Relaxed structures from a DFT study of Al(NMe2)3 adsorbed on TiN(111), with a full layer of NH in the places of the next N

They can include metastable forms and reference structures, such as a clean host or a free molecule. Learned potentials proposed many of the starting structures, and made any amorphous part.

A slab (AlC6H30N51O12Ti48), relaxed in r2SCAN+rVV10 with the first 48 atoms held:
148
Lattice="10.3475 0 0 -5.1737 8.9612 0 0 0 34" pbc="T T F"
O 1.725 0 5
O 6.898 0 5
O -0.862 1.494 5
O 4.311 1.494 5
O 1.725 2.987 5
O 6.898 2.987 5
O -0.862 4.481 5
O 4.311 4.481 5
O -3.449 5.974 5
O 1.725 5.974 5
O -0.862 7.468 5
O 4.311 7.468 5
Ti 3.449 0 5.95
Ti 8.623 0 5.95
Ti 0.862 1.494 5.95
Ti 6.036 1.494 5.95
Ti -1.725 2.987 5.95
Ti 3.449 2.987 5.95
Ti 0.862 4.481 5.95
Ti 6.036 4.481 5.95
Ti -1.725 5.974 5.95
Ti 3.449 5.974 5.95
Ti -4.311 7.468 5.95
Ti 0.862 7.468 5.95
N 0 0 7.17
N 5.174 0 7.17
N 2.587 1.494 7.17
N 7.761 1.494 7.17
N 0 2.987 7.17
N 5.174 2.987 7.17
N -2.587 4.481 7.17
N 2.587 4.481 7.17
N 0 5.974 7.17
N 5.174 5.974 7.17
N -2.587 7.468 7.17
N 2.587 7.468 7.17
Ti 1.725 0 8.389
Ti 6.898 0 8.389
Ti -0.862 1.494 8.389
Ti 4.311 1.494 8.389
Ti 1.725 2.987 8.389
Ti 6.898 2.987 8.389
Ti -0.862 4.481 8.389
Ti 4.311 4.481 8.389
Ti -3.449 5.974 8.389
Ti 1.725 5.974 8.389
Ti -0.862 7.468 8.389
Ti 4.311 7.468 8.389
N 8.621 0.005 9.61
N 0.862 1.494 9.612
N 6.032 1.495 9.606
N -1.724 2.989 9.608
N 3.445 2.986 9.61
N 0.868 4.481 9.614
N 6.033 4.483 9.611
N -1.719 5.975 9.611
N 3.453 5.976 9.611
N -4.311 7.468 9.612
N 0.865 7.466 9.61
N -1.728 8.959 9.614
Ti 2.584 1.496 10.838
Ti 7.747 1.508 10.829
Ti -0.001 2.991 10.83
Ti 5.165 2.987 10.833
Ti -2.586 4.488 10.823
Ti 2.603 4.487 10.845
Ti 0.002 5.978 10.836
Ti 5.178 5.978 10.838
Ti -2.59 7.458 10.844
Ti 2.59 7.466 10.831
Ti -5.173 8.959 10.837
Ti 0.004 8.959 10.82
N 6.896 0.001 12.042
N -0.86 1.498 12.041
N 4.31 1.498 12.05
N 6.893 2.989 12.039
N -0.858 4.485 12.05
N -0.86 7.466 12.048
N 1.718 0 12.056
N 1.722 2.984 12.06
N 4.308 4.481 12.052
N 1.741 5.972 12.058
N 6.892 5.981 12.061
N 4.317 7.455 12.057
Ti 6.043 4.439 13.205
Ti 8.626 0.012 13.255
Ti 0.854 1.481 13.326
Ti 6.03 1.491 13.291
Ti 3.448 3.002 13.321
Ti 8.621 2.986 13.267
Ti 0.883 4.482 13.31
Ti -1.726 5.968 13.291
Ti 3.46 5.974 13.298
Ti -4.315 7.506 13.314
Ti 0.865 7.468 13.277
Ti -1.721 8.96 13.264
N -0.012 0.02 14.332
N 7.756 1.495 14.34
N 2.583 4.477 14.338
N 7.743 4.473 14.341
N -2.577 7.47 14.347
N 2.599 7.469 14.34
N 2.591 1.485 14.353
N -0.015 2.99 14.354
N 5.176 2.989 14.353
N -0.003 5.976 14.353
N 0.004 8.954 14.353
N 5.173 6.059 14.628
H 5.99 5.52 14.971
H 7.783 4.312 15.341
H 2.755 4.736 15.348
H 2.517 7.557 15.345
H 4.9 8.748 15.338
H 2.584 1.472 15.368
H 7.777 1.472 15.354
H -0.018 2.978 15.37
H 5.216 3.03 15.367
H -0.011 5.97 15.368
H -2.552 7.543 15.357
H -0.032 8.96 15.368
H -2.58 5.926 16.369
Al 4.664 6.31 16.505
H 2.677 3.214 16.942
N 4.524 8.147 16.908
H 2.455 8.606 16.933
N 3.169 5.275 16.961
H 1.612 6.706 16.958
H 1.077 5.028 17.076
H -3.719 8.241 17.054
H 0.628 0.824 17.297
H 8.697 0.993 17.324
H 4.391 3.588 17.263
C 3.366 3.916 17.443
C -2.881 5.699 17.392
C 1.864 5.736 17.389
C 3.386 8.867 17.441
N 6.037 5.618 17.527
C -4.606 8.702 17.491
H -2.379 4.755 17.678
H -2.44 6.479 18.044
H 3.18 3.83 18.524
H 1.787 5.827 18.484
H 3.229 8.687 18.518
H -4.549 8.559 18.581
C 5.715 5.447 18.932
H 4.637 5.504 19.102
H 6.062 4.476 19.322
H 6.188 6.224 19.557

A slab (AlC6H30N51O12Ti48), relaxed in r2SCAN+rVV10 with the first 48 atoms held:
148
Lattice="10.3475 0 0 -5.1737 8.9612 0 0 0 34" pbc="T T F"
O 1.725 0 5
O 6.898 0 5
O -0.862 1.494 5
O 4.311 1.494 5
O 1.725 2.987 5
O 6.898 2.987 5
O -0.862 4.481 5
O 4.311 4.481 5
O -3.449 5.974 5
O 1.725 5.974 5
O -0.862 7.468 5
O 4.311 7.468 5
Ti 3.449 0 5.95
Ti 8.623 0 5.95
Ti 0.862 1.494 5.95
Ti 6.036 1.494 5.95
Ti -1.725 2.987 5.95
Ti 3.449 2.987 5.95
Ti 0.862 4.481 5.95
Ti 6.036 4.481 5.95
Ti -1.725 5.974 5.95
Ti 3.449 5.974 5.95
Ti -4.311 7.468 5.95
Ti 0.862 7.468 5.95
N 0 0 7.17
N 5.174 0 7.17
N 2.587 1.494 7.17
N 7.761 1.494 7.17
N 0 2.987 7.17
N 5.174 2.987 7.17
N -2.587 4.481 7.17
N 2.587 4.481 7.17
N 0 5.974 7.17
N 5.174 5.974 7.17
N -2.587 7.468 7.17
N 2.587 7.468 7.17
Ti 1.725 0 8.389
Ti 6.898 0 8.389
Ti -0.862 1.494 8.389
Ti 4.311 1.494 8.389
Ti 1.725 2.987 8.389
Ti 6.898 2.987 8.389
Ti -0.862 4.481 8.389
Ti 4.311 4.481 8.389
Ti -3.449 5.974 8.389
Ti 1.725 5.974 8.389
Ti -0.862 7.468 8.389
Ti 4.311 7.468 8.389
N 3.446 0.001 9.613
N 8.623 0.001 9.611
N 0.86 1.498 9.613
N 6.033 1.49 9.615
N 3.449 2.985 9.612
N 8.622 2.986 9.608
N 0.864 4.484 9.607
N 6.033 4.477 9.608
N -1.725 5.978 9.61
N 3.453 5.977 9.612
N -4.311 7.468 9.611
N 0.866 7.471 9.611
Ti 2.593 1.49 10.842
Ti 7.761 1.496 10.832
Ti -0.006 3.006 10.834
Ti 5.172 2.986 10.837
Ti 2.586 4.482 10.824
Ti 7.755 4.482 10.821
Ti 0.002 5.98 10.828
Ti 5.183 5.973 10.838
Ti -2.587 7.472 10.834
Ti 2.591 7.471 10.836
Ti -0.014 8.958 10.845
Ti 5.174 8.958 10.836
N 9.479 1.497 12.046
N 1.725 2.989 12.045
N 6.899 2.985 12.048
N -0.862 4.486 12.042
N 4.309 4.479 12.047
N -3.45 5.989 12.048
N 1.728 5.971 12.047
N 6.904 0.002 12.052
N 4.305 1.478 12.072
N -0.866 7.476 12.051
N 4.314 7.469 12.056
N -3.441 8.953 12.059
Ti -1.69 5.949 13.203
Ti 8.639 0.01 13.322
Ti 0.849 1.501 13.262
Ti 6.029 1.487 13.3
Ti -1.728 2.999 13.291
Ti 3.455 2.987 13.286
Ti 0.876 4.489 13.293
Ti 6.051 4.482 13.261
Ti 3.466 5.975 13.287
Ti 0.869 7.46 13.272
Ti 6.016 7.491 13.303
Ti -1.727 8.954 13.339
N 10.332 0.023 14.318
N 0.003 2.995 14.347
N 5.179 2.997 14.345
N -2.585 4.497 14.343
N 0 5.976 14.336
N 5.185 5.964 14.348
N 2.584 7.464 14.347
N 2.565 1.495 14.353
N 7.756 1.502 14.362
N 2.593 4.477 14.36
N 0.012 8.943 14.351
N -2.654 7.526 14.597
H -2.541 6.567 14.992
H -0.046 5.96 15.349
H 0.25 0.01 15.352
H 7.751 1.507 15.377
H 2.462 1.593 15.358
H -0.005 2.973 15.362
H 5.23 3.065 15.356
H -2.592 4.54 15.359
H 2.586 4.476 15.375
H 5.241 5.851 15.354
H 2.559 7.461 15.361
H -0.011 8.796 15.358
H 4.285 1.462 16.104
Al -2.807 7.902 16.54
H 4.485 7.185 16.635
H -1.13 4.662 16.993
N -4.45 8.715 16.951
N -2.653 6.147 17.147
H 3.793 8.738 17.078
C 4.325 1.176 17.152
H 6.725 4.255 17.231
H -0.073 1.686 17.271
H -0.566 6.332 17.277
C 4.641 8.06 17.267
H 1.696 1.57 17.416
H 5.661 5.657 17.419
N -1.468 8.856 17.379
H 5.389 1.174 17.453
C -1.358 5.614 17.51
C 0.759 1.047 17.614
C 6.657 5.279 17.649
H 3.853 1.985 17.744
H 4.577 7.748 18.32
H -1.286 5.4 18.59
H 0.66 0.96 18.707
H 6.708 5.157 18.745
C -1.411 8.578 18.808
H -1.935 7.653 19.056
H -0.372 8.482 19.159
H 3.303 0.429 19.398

A slab (AlC6H30N51O12Ti48), relaxed in r2SCAN+rVV10 with the first 48 atoms held:
148
Lattice="10.3475 0 0 -5.1737 8.9612 0 0 0 34" pbc="T T F"
O 1.725 0 5
O 6.898 0 5
O -0.862 1.494 5
O 4.311 1.494 5
O 1.725 2.987 5
O 6.898 2.987 5
O -0.862 4.481 5
O 4.311 4.481 5
O -3.449 5.974 5
O 1.725 5.974 5
O -0.862 7.468 5
O 4.311 7.468 5
Ti 3.449 0 5.95
Ti 8.623 0 5.95
Ti 0.862 1.494 5.95
Ti 6.036 1.494 5.95
Ti -1.725 2.987 5.95
Ti 3.449 2.987 5.95
Ti 0.862 4.481 5.95
Ti 6.036 4.481 5.95
Ti -1.725 5.974 5.95
Ti 3.449 5.974 5.95
Ti -4.311 7.468 5.95
Ti 0.862 7.468 5.95
N 0 0 7.17
N 5.174 0 7.17
N 2.587 1.494 7.17
N 7.761 1.494 7.17
N 0 2.987 7.17
N 5.174 2.987 7.17
N -2.587 4.481 7.17
N 2.587 4.481 7.17
N 0 5.974 7.17
N 5.174 5.974 7.17
N -2.587 7.468 7.17
N 2.587 7.468 7.17
Ti 1.725 0 8.389
Ti 6.898 0 8.389
Ti -0.862 1.494 8.389
Ti 4.311 1.494 8.389
Ti 1.725 2.987 8.389
Ti 6.898 2.987 8.389
Ti -0.862 4.481 8.389
Ti 4.311 4.481 8.389
Ti -3.449 5.974 8.389
Ti 1.725 5.974 8.389
Ti -0.862 7.468 8.389
Ti 4.311 7.468 8.389
N 3.449 0 9.611
N 8.623 0 9.611
N 0.863 1.494 9.611
N 6.036 1.494 9.612
N -1.724 2.987 9.61
N 3.45 2.987 9.61
N 0.862 4.481 9.609
N 6.036 4.481 9.611
N -1.725 5.974 9.611
N 3.449 5.975 9.611
N -4.311 7.468 9.611
N 0.862 7.468 9.61
Ti -0.001 0.002 10.836
Ti 2.59 1.494 10.835
Ti 7.764 1.494 10.836
Ti -0.001 2.99 10.833
Ti 5.173 2.991 10.836
Ti 2.586 4.48 10.833
Ti 7.76 4.479 10.835
Ti 0.002 5.975 10.833
Ti 5.174 5.974 10.836
Ti -2.585 7.469 10.837
Ti 2.586 7.471 10.834
Ti -0.001 8.96 10.835
N 1.726 2.988 12.048
N -0.863 4.48 12.049
N 1.724 5.976 12.048
N 1.728 0 12.051
N -0.864 1.494 12.054
N 4.309 1.493 12.052
N 6.899 2.991 12.052
N 4.312 4.48 12.054
N 6.897 5.972 12.051
N -0.861 7.47 12.054
N 4.311 7.471 12.051
N 1.728 8.96 12.052
Ti 3.448 0.005 13.3
Ti 8.626 0.001 13.301
Ti 0.863 1.499 13.274
Ti 6.038 1.498 13.266
Ti -1.72 2.989 13.289
Ti 3.452 2.994 13.29
Ti 0.864 4.485 13.272
Ti 6.04 4.487 13.301
Ti -1.72 5.978 13.275
Ti 3.45 5.976 13.274
Ti -4.309 7.472 13.281
Ti 0.861 7.47 13.289
N 5.177 0.005 14.352
N 2.585 1.497 14.362
N 7.756 1.495 14.352
N 0.003 2.99 14.355
N 5.176 2.984 14.352
N -2.583 4.483 14.362
N 2.585 4.483 14.356
N 0.001 5.972 14.356
N 5.176 5.979 14.351
N -2.591 7.468 14.351
N 2.587 7.465 14.362
N -5.17 8.959 14.351
H 0.09 0.045 15.362
H 5.198 0.026 15.365
H 2.549 1.506 15.376
H 7.713 1.493 15.365
H 5.184 2.937 15.365
H 0.025 3.01 15.37
H -2.557 4.488 15.377
H 2.539 4.482 15.37
H 0.008 5.925 15.369
H 5.075 6.024 15.36
H -2.592 7.352 15.36
H 2.579 7.421 15.376
H 9.4 1.519 16.75
H 4.332 4.387 16.738
H -0.8 7.53 16.743
H 6.059 4.635 16.966
H -1.88 8.901 16.974
H 3.575 8.859 16.966
C 5.087 4.753 17.449
C 9.337 0.677 17.456
H 1.319 2.043 17.538
H -1.474 5.297 17.512
H 2.738 6.084 17.514
C -1.495 7.999 17.455
Al 6.034 7.461 17.746
N 0.31 0.197 17.81
N 4.838 6.137 17.802
N -2.569 7.09 17.805
H 8.781 1.03 18.339
C 1.131 1.281 18.313
H 5.055 4.095 18.332
C -2.036 5.833 18.294
C 3.485 6.304 18.295
H -0.909 8.298 18.338
H -2.832 5.176 18.648
H 3.315 7.322 18.648
H 2.095 0.916 18.668
H 3.28 5.623 19.134
H -1.344 5.995 19.133
H 0.64 1.793 19.154

A slab (AlC6H30N51O12Ti48), relaxed in r2SCAN+rVV10 with the first 48 atoms held:
148
Lattice="10.3475 0 0 -5.1737 8.9612 0 0 0 34" pbc="T T F"
O 1.725 0 5
O 6.898 0 5
O -0.862 1.494 5
O 4.311 1.494 5
O 1.725 2.987 5
O 6.898 2.987 5
O -0.862 4.481 5
O 4.311 4.481 5
O -3.449 5.974 5
O 1.725 5.974 5
O -0.862 7.468 5
O 4.311 7.468 5
Ti 3.449 0 5.95
Ti 8.623 0 5.95
Ti 0.862 1.494 5.95
Ti 6.036 1.494 5.95
Ti -1.725 2.987 5.95
Ti 3.449 2.987 5.95
Ti 0.862 4.481 5.95
Ti 6.036 4.481 5.95
Ti -1.725 5.974 5.95
Ti 3.449 5.974 5.95
Ti -4.311 7.468 5.95
Ti 0.862 7.468 5.95
N 0 0 7.17
N 5.174 0 7.17
N 2.587 1.494 7.17
N 7.761 1.494 7.17
N 0 2.987 7.17
N 5.174 2.987 7.17
N -2.587 4.481 7.17
N 2.587 4.481 7.17
N 0 5.974 7.17
N 5.174 5.974 7.17
N -2.587 7.468 7.17
N 2.587 7.468 7.17
Ti 1.725 0 8.389
Ti 6.898 0 8.389
Ti -0.862 1.494 8.389
Ti 4.311 1.494 8.389
Ti 1.725 2.987 8.389
Ti 6.898 2.987 8.389
Ti -0.862 4.481 8.389
Ti 4.311 4.481 8.389
Ti -3.449 5.974 8.389
Ti 1.725 5.974 8.389
Ti -0.862 7.468 8.389
Ti 4.311 7.468 8.389
N 3.448 0.002 9.611
N 0.861 1.498 9.613
N 6.035 1.491 9.611
N -1.725 2.987 9.608
N 3.448 2.988 9.614
N 0.862 4.482 9.61
N 6.032 4.478 9.609
N -1.728 5.977 9.609
N 3.452 5.974 9.614
N -4.31 7.469 9.611
N 0.867 7.469 9.609
N 3.454 8.959 9.612
Ti 0.006 0.004 10.841
Ti 2.585 1.49 10.84
Ti 7.765 1.49 10.825
Ti -0.006 2.997 10.841
Ti 5.173 2.983 10.833
Ti 2.584 4.483 10.835
Ti 7.756 4.483 10.828
Ti -0.003 5.983 10.82
Ti 5.185 5.976 10.844
Ti -2.586 7.474 10.834
Ti 2.586 7.468 10.831
Ti -0.001 8.956 10.836
N 6.898 -0.001 12.047
N 4.308 1.492 12.05
N 6.894 2.989 12.048
N -0.865 4.484 12.039
N 6.895 5.975 12.047
N -0.868 7.471 12.05
N -0.861 1.493 12.052
N 1.722 2.989 12.055
N 4.311 4.482 12.054
N 1.729 5.977 12.051
N 4.329 7.465 12.057
N -3.449 8.955 12.064
Ti -1.725 5.934 13.209
Ti 3.443 0.032 13.277
Ti 8.628 0.002 13.277
Ti 0.865 1.506 13.294
Ti 6.029 1.485 13.28
Ti 3.445 2.998 13.291
Ti 8.615 2.976 13.279
Ti 0.856 4.494 13.288
Ti 6.031 4.489 13.31
Ti 3.478 5.983 13.322
Ti -4.292 7.462 13.304
Ti 0.86 7.465 13.282
N 2.595 1.514 14.346
N -2.584 4.477 14.339
N -0.017 5.981 14.345
N 5.17 5.97 14.332
N -0.005 8.955 14.349
N 5.174 8.953 14.349
N 7.759 1.487 14.35
N -0.012 2.998 14.351
N 5.172 2.977 14.35
N 2.579 4.487 14.354
N 2.585 7.473 14.352
N -2.596 7.512 14.585
H -1.666 7.188 14.915
H -2.461 4.507 15.344
H 2.681 1.398 15.353
H 7.744 1.479 15.365
H -0.032 3.049 15.364
H 5.163 2.977 15.365
H 2.563 4.473 15.369
H -0.096 5.992 15.36
H 5.374 6.134 15.375
H 2.56 7.473 15.367
H 0.01 8.948 15.363
H 5.071 8.929 15.358
H 0.897 1.432 16.191
Al -2.974 7.471 16.532
H 6.56 4.404 16.746
N 5.878 6.394 16.936
H 0.67 7.415 17.019
N -1.357 6.766 17.13
C 1.172 1.289 17.233
H 4.859 4.564 17.157
H 3.795 6.612 17.224
H -1.858 4.728 17.349
H -0.121 5.04 17.259
C 5.857 4.997 17.331
H 4.724 8.125 17.307
H -0.543 8.695 17.303
N 1.99 0.116 17.418
C -0.285 7.656 17.525
H 1.692 2.206 17.564
C -1.083 5.44 17.633
C 4.744 7.064 17.557
H 0.237 1.249 17.826
H 6.09 4.854 18.397
H -0.081 7.603 18.607
H -1.011 5.415 18.734
H 4.766 6.99 18.655
C -2.919 8.946 18.845
H -2.373 8.028 19.066
H 2.849 0.83 19.226
H -3.854 8.928 19.432

A slab (AlC6H30N51O12Ti48), relaxed in rev-vdW-DF2 with the first 48 atoms held:
148
Lattice="10.362 0 0 -5.181 8.9737 0 0 0 34.0476" pbc="T T F"
O 1.727 0 5.007
O 6.908 0 5.007
O -0.863 1.496 5.007
O 4.317 1.496 5.007
O 1.727 2.991 5.007
O 6.908 2.991 5.007
O -0.863 4.487 5.007
O 4.317 4.487 5.007
O -3.454 5.982 5.007
O 1.727 5.982 5.007
O -0.863 7.479 5.007
O 4.317 7.479 5.007
Ti 3.454 0 5.958
Ti 8.635 0 5.958
Ti 0.863 1.496 5.958
Ti 6.045 1.496 5.958
Ti -1.727 2.991 5.958
Ti 3.454 2.991 5.958
Ti 0.863 4.487 5.958
Ti 6.045 4.487 5.958
Ti -1.727 5.982 5.958
Ti 3.454 5.982 5.958
Ti -4.317 7.479 5.958
Ti 0.863 7.479 5.958
N 0 0 7.18
N 5.181 0 7.18
N 2.591 1.496 7.18
N 7.772 1.496 7.18
N 0 2.991 7.18
N 5.181 2.991 7.18
N -2.591 4.487 7.18
N 2.591 4.487 7.18
N 0 5.982 7.18
N 5.181 5.982 7.18
N -2.591 7.479 7.18
N 2.591 7.479 7.18
Ti 1.727 0 8.401
Ti 6.908 0 8.401
Ti -0.863 1.496 8.401
Ti 4.317 1.496 8.401
Ti 1.727 2.991 8.401
Ti 6.908 2.991 8.401
Ti -0.863 4.487 8.401
Ti 4.317 4.487 8.401
Ti -3.454 5.982 8.401
Ti 1.727 5.982 8.401
Ti -0.863 7.479 8.401
Ti 4.317 7.479 8.401
N 8.633 0.005 9.624
N 0.864 1.497 9.626
N 6.04 1.497 9.619
N -1.726 2.993 9.621
N 3.45 2.99 9.623
N 0.869 4.488 9.627
N 6.042 4.49 9.624
N -1.722 5.984 9.624
N 3.458 5.984 9.625
N -4.317 7.478 9.626
N 0.867 7.476 9.623
N -1.731 8.972 9.627
Ti 7.759 1.509 10.845
Ti 0.001 2.997 10.846
Ti 5.172 2.991 10.846
Ti -2.589 4.495 10.838
Ti 2.594 7.477 10.847
Ti 0.004 8.973 10.836
Ti 2.588 1.498 10.854
Ti 2.605 4.494 10.86
Ti 0.003 5.986 10.851
Ti 5.185 5.986 10.856
Ti -2.592 7.47 10.861
Ti -5.181 8.972 10.853
N 1.721 0 12.072
N 6.906 0.001 12.058
N -0.861 1.5 12.057
N 4.315 1.501 12.065
N 1.725 2.988 12.076
N 6.902 2.994 12.053
N -0.858 4.492 12.065
N 4.315 4.488 12.069
N 1.744 5.98 12.074
N 6.901 5.989 12.078
N -0.861 7.477 12.064
N 4.323 7.466 12.074
Ti 6.054 4.442 13.223
Ti 3.456 0 13.28
Ti 8.636 0.011 13.271
Ti 0.855 1.482 13.341
Ti 6.038 1.491 13.304
Ti -1.726 2.988 13.278
Ti 3.453 3.007 13.331
Ti 0.885 4.488 13.325
Ti -1.729 5.976 13.305
Ti 3.466 5.985 13.319
Ti -4.321 7.517 13.331
Ti 0.862 7.478 13.288
N -0.013 0.022 14.359
N 2.595 1.488 14.379
N 7.766 1.498 14.364
N -0.015 2.995 14.38
N 5.185 2.993 14.378
N 2.587 4.484 14.366
N 7.753 4.478 14.366
N -0.002 5.984 14.38
N -2.58 7.48 14.373
N 2.601 7.48 14.365
N 0.004 8.967 14.379
N 5.178 6.074 14.663
H 6.005 5.519 14.991
H 5.148 0 15.403
H 2.595 1.488 15.404
H 7.788 1.484 15.388
H -0.02 2.986 15.405
H 5.226 3.025 15.401
H 7.804 4.31 15.374
H 2.759 4.738 15.387
H -0.009 5.981 15.404
H 2.495 7.55 15.379
H -2.554 7.555 15.393
H 4.91 8.766 15.377
H -2.567 5.924 16.408
Al 4.681 6.327 16.554
H 2.69 3.198 17.035
N 3.182 5.27 17.012
H 1.616 6.704 17.036
N 4.535 8.179 16.96
H 2.449 8.607 16.967
H -3.715 8.288 17.131
H 1.081 5.014 17.183
H 4.428 3.58 17.278
H 0.618 0.865 17.362
H 8.68 1.013 17.356
C -2.864 5.704 17.442
C 3.403 3.913 17.501
C 1.882 5.731 17.47
C 3.379 8.889 17.482
N 6.065 5.653 17.593
C -4.618 8.746 17.558
H -2.373 4.745 17.731
H -2.394 6.483 18.091
H 3.264 3.835 18.599
H 1.831 5.832 18.576
H 3.22 8.715 18.568
H -4.575 8.606 18.658
C 5.745 5.49 19.002
H 4.662 5.563 19.179
H 6.084 4.508 19.399
H 6.235 6.269 19.629

A slab (AlC6H30N51O12Ti48), relaxed in vdW-DF2 with the first 48 atoms held:
148
Lattice="10.6041 0 0 -5.3021 9.1834 0 0 0 34.8432" pbc="T T F"
O 1.768 0 5.124
O 7.069 0 5.124
O -0.883 1.531 5.124
O 4.418 1.531 5.124
O 1.768 3.061 5.124
O 7.069 3.061 5.124
O -0.883 4.592 5.124
O 4.418 4.592 5.124
O -3.535 6.122 5.124
O 1.768 6.122 5.124
O -0.883 7.653 5.124
O 4.418 7.653 5.124
Ti 3.534 0 6.098
Ti 8.837 0 6.098
Ti 0.883 1.531 6.098
Ti 6.186 1.531 6.098
Ti -1.768 3.061 6.098
Ti 3.534 3.061 6.098
Ti 0.883 4.592 6.098
Ti 6.186 4.592 6.098
Ti -1.768 6.122 6.098
Ti 3.534 6.122 6.098
Ti -4.418 7.653 6.098
Ti 0.883 7.653 6.098
N 0 0 7.348
N 5.302 0 7.348
N 2.651 1.531 7.348
N 7.953 1.531 7.348
N 0 3.061 7.348
N 5.302 3.061 7.348
N -2.651 4.592 7.348
N 2.651 4.592 7.348
N 0 6.122 7.348
N 5.302 6.122 7.348
N -2.651 7.653 7.348
N 2.651 7.653 7.348
Ti 1.768 0 8.597
Ti 7.069 0 8.597
Ti -0.883 1.531 8.597
Ti 4.418 1.531 8.597
Ti 1.768 3.061 8.597
Ti 7.069 3.061 8.597
Ti -0.883 4.592 8.597
Ti 4.418 4.592 8.597
Ti -3.535 6.122 8.597
Ti 1.768 6.122 8.597
Ti -0.883 7.653 8.597
Ti 4.418 7.653 8.597
N 8.835 0.005 9.849
N 6.181 1.532 9.841
N -1.765 3.063 9.843
N 3.53 3.061 9.846
N 6.182 4.596 9.848
N -1.763 6.125 9.846
N 3.539 6.125 9.85
N 0.886 7.651 9.846
N 0.884 1.53 9.85
N 0.889 4.593 9.851
N -4.419 7.653 9.851
N -1.773 9.181 9.852
Ti 5.309 -0.001 11.086
Ti 2.65 1.54 11.105
Ti 7.937 1.552 11.098
Ti -0.002 3.063 11.097
Ti 5.287 3.058 11.092
Ti -2.645 4.603 11.082
Ti 2.671 4.601 11.118
Ti -0.003 6.128 11.099
Ti 5.304 6.132 11.112
Ti -2.66 7.641 11.121
Ti 2.65 7.647 11.099
Ti -5.296 9.18 11.112
N 7.064 0.002 12.333
N -0.881 1.535 12.335
N 4.417 1.535 12.343
N 7.066 3.062 12.327
N -0.881 4.595 12.341
N 1.78 6.12 12.35
N -0.884 7.651 12.341
N 1.768 3.059 12.353
N 4.42 4.596 12.352
N 7.06 6.128 12.361
N 4.427 7.636 12.362
N -3.542 9.179 12.356
Ti 6.217 4.525 13.501
Ti 8.832 0.014 13.57
Ti 6.174 1.519 13.625
Ti -1.754 3.054 13.605
Ti 0.911 4.596 13.627
Ti -1.769 6.107 13.623
Ti 3.547 6.137 13.649
Ti 0.879 7.652 13.603
Ti -1.772 9.18 13.588
Ti 0.883 1.52 13.654
Ti 3.538 3.078 13.651
Ti -4.429 7.677 13.689
N -0.014 0.026 14.672
N 2.655 1.527 14.693
N 7.948 1.533 14.675
N -0.007 3.063 14.693
N 5.307 3.063 14.689
N 2.65 4.588 14.68
N 7.945 4.574 14.67
N -0.002 6.122 14.691
N -2.638 7.653 14.689
N 2.644 7.666 14.669
N 0 9.178 14.691
N 5.252 6.258 15.044
H 5.922 5.534 15.359
H 2.662 1.525 15.714
H 7.964 1.52 15.694
H -0.008 3.074 15.713
H 5.35 3.082 15.708
H 7.955 4.46 15.68
H 2.789 4.796 15.689
H -0.001 6.116 15.711
H -2.596 7.708 15.704
H 2.579 7.731 15.68
H 5.086 9.042 15.683
H -0.031 9.178 15.71
H -2.69 6.093 16.774
Al 4.8 6.513 17.009
N 3.299 5.438 17.447
N 4.647 8.361 17.423
H 2.552 8.754 17.381
H 2.775 3.363 17.463
H 1.729 6.875 17.492
H 4.513 3.707 17.648
H 1.185 5.197 17.586
H -3.843 8.522 17.634
H 8.861 0.989 17.688
H 0.591 0.875 17.776
C -2.944 5.885 17.811
C 3.511 4.053 17.912
C 1.979 5.896 17.903
C 3.459 9.091 17.886
N 6.217 5.805 18.002
C -4.754 8.983 18.019
H -2.436 4.944 18.095
H -2.477 6.677 18.43
H 3.408 3.959 19.005
H 1.912 5.969 19.002
H 3.289 8.986 18.971
H -4.731 8.898 19.117
C 5.944 5.617 19.439
H 4.873 5.647 19.647
H 6.329 4.651 19.803
H 6.422 6.402 20.049
